Relaxed structures: La3Ti on amorphous HfO2

The learned potential PET-MAD made the oxide and the electrode by melting and quenching. DFT then relaxed the atoms toward forces of 0.1 eV/Å.

A periodic stack of oxide and electrode (Hf42La29O84Ti9), relaxed in r2SCAN:
164
Lattice="10.5 0 0 0 10.5 0 0 0 25.5707" pbc="T T T"
O 9.637 0.511 0.212
O 6.764 0.857 0.267
O 4.171 3.658 0.284
Hf 2.597 7.652 0.278
Hf 2.937 2.004 0.353
O 10.14 5.696 0.633
O 8.356 3.545 0.711
O 4.153 6.466 0.81
Hf 6.281 2.964 0.875
Hf 5.272 10.353 1.229
O 6.586 8.761 1.325
Hf 6.066 6.681 1.351
Hf 10.267 3.765 1.522
O 9.135 8.641 1.521
O 1.153 8.662 1.495
O 3.754 8.992 1.525
O 1.874 6.248 1.611
O 1.953 0.714 1.678
O 4.659 1.716 1.803
O 1.907 3.375 1.775
Hf 10.371 10.337 1.897
O 7.893 5.953 2.001
Hf 3.372 4.909 2.155
Hf 10.483 6.989 2.344
O 5.469 4.827 2.361
O 10.268 2.145 2.791
O 6.906 2.527 2.86
O 8.668 0.111 3.021
O 0.049 5.063 3.174
Hf 7.589 8.894 3.174
Hf 2.602 9.277 3.166
O 5.91 10.389 3.189
Hf 1.909 1.921 3.432
O 6.129 7.213 3.469
O 3.592 3.114 3.659
O 0.858 10.322 3.743
Hf 6.901 5.11 3.83
O 1.404 7.77 3.914
O 9.378 7.911 3.916
Hf 5.285 1.806 3.988
O 3.186 5.615 3.981
O 3.357 0.52 4.052
Hf 8.564 1.831 4.169
O 8.487 3.96 4.333
O 3.73 8.549 4.801
O 5.719 3.824 4.926
Hf 10.429 4.244 5.095
O 1.297 2.64 5.15
O 7.317 8.902 5.17
Hf 10.42 9.123 5.305
O 6.955 1.448 5.393
Hf 2.434 6.908 5.505
O 9.316 0.392 5.594
Hf 3.741 4.122 5.567
O 7.102 6.092 5.622
Hf 5.616 7.776 5.655
O 4.189 1.926 6.022
O 1.778 5.037 6.04
O 4.367 6.104 6.117
Hf 3.53 10.444 6.161
O 1.518 10.047 6.259
O 0.619 7.478 6.41
O 5.41 9.784 6.513
O 9.489 5.175 6.581
Hf 7.505 10.336 6.702
La 7.441 3.561 6.91
Hf 8.533 6.939 6.873
O 9.133 8.906 7.121
La 0.301 1.629 7.23
O 6.638 7.718 7.523
La 0.855 4.971 8.275
La 1.208 8.726 8.443
La 5.048 5.868 8.519
La 4.376 2.527 8.568
La 4.951 9.176 8.953
La 8.341 8.481 9.704
La 9.724 1.44 10.322
La 6.624 1.087 10.459
La 8.944 5.04 10.613
La 2.656 0.69 10.759
La 2.607 3.92 11.133
La 2.145 7.131 11.371
Ti 5.955 3.997 11.461
La 5.607 6.75 11.787
La 10.492 9.212 12.833
La 1.081 2.277 13.354
La 3.871 9.263 13.487
La 7.157 9.529 13.686
La 8.102 2.559 13.768
Ti 4.071 5.155 13.831
La 4.7 2.207 13.918
Ti 1.019 5.268 14.089
La 7.713 5.813 14.261
Ti 2.436 6.946 15.303
La 9.727 8.095 15.476
Ti 9.65 0.407 15.602
Ti 5.191 6.984 15.775
Ti 0.273 2.854 15.955
Ti 2.681 4.236 16.019
La 2.287 0.248 16.239
Ti 5.416 4.398 16.331
La 0.126 5.544 17.232
La 6.186 9.703 17.293
La 8.242 2.44 17.698
O 6.453 4.043 18.009
Hf 6.829 6.347 18.049
La 3.479 6.659 18.655
Hf 1.133 2.483 18.751
O 2.058 0.582 18.896
La 0.102 9.479 18.933
O 0.956 7.13 19.025
O 7.125 8.168 18.964
O 9.897 1.825 19.546
O 4.996 9.954 19.519
O 5.516 5.795 19.627
O 1.601 4.224 19.723
O 3.997 2.554 19.901
Hf 5.602 3.821 19.926
Hf 3.561 0.56 20.347
O 9.242 5.513 20.619
Hf 6.634 9.188 20.611
O 7.362 3.269 20.736
Hf 0.678 6.034 20.676
O 9.004 9.909 20.703
Hf 8.472 1.368 20.93
O 2.76 6.182 21.157
Hf 2.71 3.634 21.517
O 2.708 9.451 21.465
O 6.758 0.496 21.633
O 2.176 1.74 21.642
O 4.713 4.074 21.849
O 5.136 8.196 21.76
O 0.507 7.654 21.855
Hf 8.47 4.471 22.049
O 7.762 8.063 22.013
O 0.865 4.5 22.153
O 4.389 0.737 22.396
Hf 3.186 7.647 22.441
O 9.204 2.57 22.518
Hf 9.644 8.918 22.499
O 0.414 10.479 22.906
O 6.921 5.372 23.015
Hf 2.61 0.19 23.22
Hf 6.339 7.401 23.263
O 8.348 0.254 23.65
Hf 6.051 0.763 23.597
O 2.855 3.937 23.639
O 4.538 6.485 23.608
O 9.449 5.208 23.708
Hf 4.909 4.436 23.888
Hf 10.087 1.43 24.045
Hf 0.978 4.866 24.081
O 2.871 8.892 24.127
O 6.078 2.725 24.166
O 1.914 6.584 24.246
O 6.228 9.286 24.228
O 9.406 8.35 24.345
O 1.656 1.376 24.524
O 4.166 0.675 24.991
O 0.275 3.263 25.161
O 7.244 7.179 25.172
Hf 8.299 5.44 25.337
Hf 8.094 9.402 25.336
O 6.298 4.916 25.553

A periodic stack of oxide and electrode (Hf42La29O84Ti9), relaxed in r2SCAN:
164
Lattice="10.5 0 0 0 10.5 0 0 0 25.0825" pbc="T T T"
Hf 1.346 0.203 0.226
Hf 0.918 3.858 0.168
O 0.545 8.864 0.245
O 8.643 0.208 0.307
O 7.183 8.744 0.286
Hf 7.556 3.583 0.386
O 3.039 7.347 0.579
Hf 4.714 5.619 0.663
O 9.273 7.203 0.708
O 6.852 5.489 0.764
O 5.659 1.188 1.128
Hf 0.969 7.101 1.08
Hf 3.913 2.643 1.16
Hf 7.458 7.219 1.59
O 2.621 10.017 1.712
O 2.03 3.068 1.829
O 10.027 3.583 1.804
Hf 9.231 1.585 1.863
O 5.356 7.166 1.851
Hf 4.228 8.837 1.889
O 0.484 0.558 2.108
O 4.364 4.464 2.235
O 7.457 2.931 2.354
O 0.869 5.667 2.548
O 0.378 8.163 2.853
O 7.978 0.385 3.052
Hf 6.156 1.329 3.14
O 4.231 2.141 3.148
O 8.149 5.823 3.309
O 7.435 8.224 3.329
O 5.129 9.951 3.279
Hf 0.868 3.66 3.411
Hf 1.392 9.808 3.433
O 3.086 8.118 3.511
O 9.623 2.381 3.92
Hf 10.125 6.662 4.016
Hf 8.184 3.862 4.234
Hf 4.378 3.962 4.201
O 6.238 3.102 4.51
O 2.538 4.763 4.52
O 5.042 5.924 4.621
O 10.284 10.18 4.648
O 10.107 4.743 4.729
Hf 8.118 9.661 4.714
Hf 6.926 6.805 4.843
Hf 3.116 6.772 4.975
O 2.706 10.375 4.952
O 6.409 0.537 5.117
O 1.335 2.465 5.103
O 8.979 7.773 5.284
Hf 4.699 9.666 5.316
O 1.119 7.006 5.359
O 6.438 8.553 5.709
O 7.593 5.201 5.761
Hf 9.906 1.552 5.871
O 8.133 2.619 6.046
O 4.156 2.946 6.045
Hf 2.654 1.487 6.35
O 3.867 8.064 6.267
Hf 6.017 2.077 6.478
O 8.723 10.406 6.574
O 4.535 0.498 6.834
La 1.076 4.662 6.774
La 0.336 8.811 6.827
O 0.886 0.613 7.037
La 8.252 4.302 7.845
La 4.51 7.37 8.61
La 3.902 3.798 8.823
La 7.846 10.035 8.752
La 0.779 1.954 9.115
La 4.286 0.472 9.383
Ti 1.754 5.918 9.632
La 9.263 7.02 10.042
La 6.567 2.809 10.235
La 1.38 8.981 10.248
Ti 9.458 4.322 11.261
Ti 3.88 5.646 11.379
Ti 1.827 3.941 11.485
La 9.07 1.115 11.617
Ti 6.857 5.624 11.58
La 6.287 9.185 11.676
Ti 1.119 6.504 12.219
Ti 3.637 8.089 12.209
La 2.183 0.715 12.777
La 4.379 2.974 13.065
Ti 9.023 5.947 13.244
La 9.621 8.842 13.267
La 7.644 3.286 13.779
Ti 2.153 8.403 14.147
La 0.31 3.256 14.185
La 3.03 5.546 14.404
La 6.125 6.946 14.375
La 4.815 10.382 15.05
La 8.03 0.35 15.191
La 1.299 0.041 15.822
La 10.399 6.776 16.2
La 3.571 3.562 16.975
La 7.393 4.478 16.964
La 3.581 7.63 17.123
La 7.094 8.397 17.942
O 1.38 7.656 18.023
O 0.889 0.112 18.259
La 9.421 1.716 18.298
O 5.638 3.66 18.544
O 3.289 5.414 18.54
O 3.596 2.003 18.674
O 8.683 9.921 18.814
Hf 10.486 8.896 19.002
O 8.612 4.066 19.121
O 5.048 7.534 19.273
Hf 5.509 1.626 19.448
O 0.815 2.505 19.443
Hf 5.17 5.454 19.409
Hf 1.546 6.143 19.413
Hf 2.187 0.937 19.629
Hf 8.83 6.256 19.789
O 6.108 10.089 19.911
O 7.704 1.593 20.007
Hf 4.359 9.12 20.319
O 0.25 7.376 20.426
O 2.249 9.372 20.496
O 6.963 5.505 20.577
O 7.774 7.957 20.65
O 4.03 0.701 20.826
Hf 8.006 9.984 20.836
Hf 7.865 3.537 20.887
O 10.072 9.851 20.884
O 1.884 4.884 20.981
O 5.9 2.864 21.056
Hf 0.576 3.335 21.292
O 4.532 5.5 21.408
O 9.501 4.999 21.521
O 1.653 1.561 21.591
O 9.317 2.441 21.923
O 5.027 8.327 22.141
Hf 0.91 8.897 22.121
Hf 6.256 6.534 22.216
O 3.72 3.175 22.707
O 2.315 7.164 22.703
Hf 3.245 1.184 22.772
Hf 2.904 5.122 22.754
O 7.046 4.511 22.894
Hf 5.676 3.015 23.042
O 10.124 7.683 23.038
O 7.855 10.144 22.96
O 5.207 0.956 23.234
O 1.208 3.839 23.169
Hf 9.358 5.77 23.397
O 7.777 7.008 23.436
O 2.501 9.781 23.351
O 10.479 10.332 23.486
Hf 9.194 1.527 23.793
O 4.771 6.298 23.785
Hf 3.739 8.145 23.758
O 7.233 2.065 24.055
O 9.243 3.993 24.385
Hf 9.078 8.829 24.412
Hf 6.441 0.071 24.657
O 0.556 5.804 24.706
O 2.921 1.512 24.812
O 0.282 1.902 25.004
O 5.375 3.616 25.05
O 2.966 4.575 24.971
O 4.749 9.381 25.032

A periodic stack of oxide and electrode (Hf42La29O84Ti9), relaxed in r2SCAN:
164
Lattice="10.5 0 0 0 10.5 0 0 0 25.4882" pbc="T T T"
Hf 3.047 3.732 0.024
Hf 3.388 8.98 0.035
Hf 0.395 1.413 0.187
Hf 8.635 4.334 0.174
Hf 8.487 9.327 0.207
Hf 6.032 1.55 0.365
O 2.122 0.127 0.483
O 10.104 8.162 0.483
Hf 5.699 6.507 0.624
O 4.755 10.447 0.95
O 2.072 5.247 1.237
O 7.003 7.994 1.25
O 4.398 2.617 1.341
O 1.984 7.857 1.269
O 7.368 0.179 1.366
O 1.731 2.6 1.415
O 9.546 2.791 1.361
O 10.006 5.419 1.445
O 9.962 0.166 1.6
O 7.317 5.118 1.617
O 4.386 7.919 1.708
Hf 3.264 0.965 2.158
O 6.867 2.43 2.188
O 4.652 5.448 2.218
Hf 0.395 8.899 2.353
Hf 0.615 4.001 2.514
Hf 6.085 9.367 2.558
Hf 2.958 6.649 2.687
Hf 8.602 1.39 2.832
O 9.003 8.215 2.913
Hf 5.896 4.074 2.995
Hf 8.605 6.148 3.044
O 1.942 10.163 3.011
O 0.834 7.099 3.404
O 4.536 10.327 3.477
O 0.031 2.227 3.695
O 9.607 4.578 3.804
O 2.809 2.018 3.869
O 2.019 4.829 3.853
O 7.531 10.364 3.935
O 6.853 5.474 4.021
O 10.267 10.067 4.099
O 5.94 8.158 4.166
O 3.101 7.469 4.525
Hf 1.29 0.762 4.626
O 8.146 2.348 4.597
O 4.953 3.738 4.756
O 8.591 6.848 4.934
Hf 8.94 8.859 4.99
Hf 4.26 9.168 5.222
Hf 2.97 3.566 5.275
Hf 1.216 6.552 5.363
Hf 9.836 3.311 5.511
Hf 6.643 6.84 5.642
O 2.615 10.267 5.824
Hf 7.278 0.993 5.882
O 1.244 2.546 5.962
O 0.132 8.126 6.032
O 0.024 5.093 6.194
O 5.607 10.364 6.152
O 2.646 5.326 6.399
O 4.988 7.726 6.601
O 7.718 8.32 6.68
Hf 5.72 3.356 6.833
O 3.823 2.711 6.938
O 6.447 5.268 6.88
La 2.337 0.979 7.862
La 4.113 6.059 8.182
La 9.852 8.557 8.266
La 6.084 9.233 8.271
La 1.023 4.615 8.381
La 8.758 1.833 8.984
La 7.9 5.01 8.95
La 4.887 2.715 10.359
La 1.485 2.374 10.495
La 3.174 9.365 10.644
Ti 0.16 10.187 11.087
La 4.855 6.647 11.203
La 7.404 10.455 11.229
La 0.56 7.001 11.307
Ti 2.539 4.904 11.778
La 7.967 7.01 11.905
Ti 7.463 3.662 12.274
Ti 10.162 4.222 12.287
Ti 9.664 1.694 12.419
Ti 5.221 9.381 13.127
La 2.38 0.675 13.308
Ti 4.879 4.705 13.518
La 6.076 1.734 13.926
La 2.675 7.533 14.036
La 9.447 9.694 14.138
La 1.932 3.844 14.381
Ti 9.094 3.035 14.64
Ti 6.832 4.656 14.819
La 6.435 7.791 14.845
La 9.774 5.984 15.131
La 3.851 9.91 16.526
La 4.34 2.962 16.732
La 0.573 0.636 16.783
La 7.013 0.544 17.087
La 4.343 6.346 17.195
La 7.811 3.797 17.754
La 0.991 3.988 18.249
La 8.507 8.043 18.168
O 3.476 8.152 18.538
O 0.16 7.027 18.673
O 4.867 0.367 18.889
O 10.315 9.812 18.89
O 3.245 3.237 18.974
Hf 1.496 8.668 18.983
O 0.963 1.677 19.127
O 7.683 0.003 19.397
Hf 2.886 1.21 19.393
O 9.552 3.439 19.372
O 4.547 5.708 19.559
O 6.396 7.856 19.633
Hf 9.523 1.138 19.888
O 8.282 5.804 19.936
Hf 4.725 9.031 19.921
O 6.544 3.79 20.014
Hf 6.29 1.554 20.301
O 1.647 5.221 20.282
O 2.727 9.886 20.321
Hf 3.415 4.349 20.637
Hf 6.251 5.912 20.62
Hf 10.415 6.434 20.603
Hf 8.384 3.732 20.99
O 1.269 7.891 20.999
O 4.257 1.883 21.105
Hf 7.84 8.968 21.059
O 5.966 10.147 21.333
O 8.939 0.06 21.685
O 9.804 2.364 21.827
O 9.285 7.665 21.838
O 4.205 8.294 21.774
O 2.249 3.157 21.956
O 4.814 4.861 22.04
O 9.96 5.006 22.012
O 6.643 7.434 22.107
O 6.98 2.437 22.267
O 7.347 5.002 22.317
Hf 2.375 8.933 22.342
O 1.722 0.279 22.559
Hf 3.235 1.509 22.895
Hf 0.63 3.68 22.998
Hf 8.486 1.327 23.177
Hf 8.283 6.594 23.226
Hf 5.829 9.091 23.217
Hf 5.886 4.117 23.59
O 3.935 10.074 23.69
O 6.773 0.296 24.232
O 4.585 2.507 24.194
O 2.022 7.951 24.178
O 7.772 8.332 24.155
O 9.788 2.87 24.35
O 1.672 4.949 24.257
O 1.907 2.357 24.358
O 9.645 5.775 24.517
O 9.545 0.257 24.577
O 7.025 5.619 24.667
O 4.993 7.883 24.71
O 7.188 2.988 24.937
O 4.599 4.979 25.036
Hf 0.918 6.536 25.401
